Relaxed structures: Fm-3m Al(111) on P63/mmc Dy(0001)

12 cells of Al(111) on 7 of Dy(0001), with [11-2] along [5-4-10]; the film is strained by −1.7% and −1.7% in the plane and +1.6% along its normal. The learned potential PET-MAD placed the film on the substrate, for up to three pairs of terminations. DFT then relaxed up to 6 Å on each side of the interface, with the rest of the substrate held and the rest of the film rigid, and the same atoms of each slab alone.

The strained slab of Fm-3m Al(111) alone (Al72), relaxed in r2SCAN+rVV10:
72
Lattice="-1.8099 9.4047 0 -7.2398 -6.2698 0 0 0 25.6" pbc="T T F"
Al -6.951 -2.597 6.963
Al -4.236 -2.075 6.963
Al -6.046 0.015 6.963
Al -3.331 0.538 6.963
Al -0.616 1.06 6.963
Al -7.856 2.105 6.963
Al -5.141 2.628 6.963
Al -2.426 3.15 6.963
Al -6.951 4.718 6.963
Al -4.236 5.24 6.963
Al -1.521 5.763 6.963
Al -3.331 7.853 6.963
Al -5.439 -3.122 9.307
Al -7.249 -1.032 9.307
Al -4.534 -0.509 9.307
Al -1.819 0.013 9.307
Al -6.344 1.58 9.307
Al -3.629 2.103 9.307
Al -0.914 2.625 9.307
Al -8.154 3.67 9.307
Al -5.439 4.193 9.307
Al -2.724 4.715 9.307
Al -4.534 6.805 9.307
Al -1.819 7.328 9.307
Al -6.648 -4.165 11.634
Al -5.743 -1.552 11.634
Al -3.028 -1.03 11.634
Al -7.553 0.538 11.634
Al -4.838 1.06 11.634
Al -2.123 1.583 11.634
Al -6.648 3.15 11.634
Al -3.933 3.673 11.634
Al -1.218 4.195 11.634
Al -5.743 5.763 11.634
Al -3.028 6.285 11.634
Al -2.123 8.898 11.634
Al -6.95 -2.597 13.967
Al -4.235 -2.075 13.967
Al -6.045 0.015 13.967
Al -3.33 0.538 13.967
Al -0.615 1.06 13.967
Al -7.855 2.105 13.967
Al -5.14 2.628 13.967
Al -2.425 3.15 13.967
Al -6.95 4.718 13.967
Al -4.235 5.24 13.967
Al -1.52 5.763 13.967
Al -3.33 7.853 13.967
Al -5.438 -3.124 16.293
Al -7.248 -1.034 16.293
Al -4.533 -0.512 16.293
Al -1.818 0.011 16.293
Al -6.343 1.578 16.293
Al -3.628 2.101 16.293
Al -0.913 2.623 16.293
Al -8.153 3.668 16.293
Al -5.438 4.191 16.293
Al -2.723 4.713 16.293
Al -4.533 6.803 16.293
Al -1.818 7.325 16.293
Al -6.648 -4.176 18.637
Al -5.743 -1.564 18.637
Al -3.028 -1.041 18.637
Al -7.553 0.526 18.637
Al -4.838 1.049 18.637
Al -2.123 1.571 18.637
Al -6.648 3.139 18.637
Al -3.933 3.661 18.637
Al -1.218 4.184 18.637
Al -5.743 5.751 18.637
Al -3.028 6.274 18.637
Al -2.123 8.886 18.637
